Relaxed structures from a DFT study of gaseous ZrS2; name: zirconium disulfide

They can include metastable forms and fragments. An ion may have rearranged or come apart. Learned potentials proposed many of the starting structures.

The neutral form of ZrS2 (2 S and 1 Zr atoms, singlet), relaxed in ωB97X-D3(BJ):
3
pbc="F F F"
Zr -0.21 -0.679 0.406
S 1.807 0.186 0.421
S -1.596 0.493 -0.827

The cation of ZrS2 (2 S and 1 Zr atoms, charge +1, doublet), relaxed in ωB97X-D3(BJ):
3
pbc="F F F"
Zr -0.281 -0.846 0.556
S 1.561 0.307 0.264
S -1.28 0.539 -0.82

The anion of ZrS2 (2 S and 1 Zr atoms, charge -1, doublet), relaxed in ωB97X-D3(BJ):
3
pbc="F F F"
Zr -0.189 -0.628 0.365
S 1.918 0.153 0.486
S -1.728 0.474 -0.851
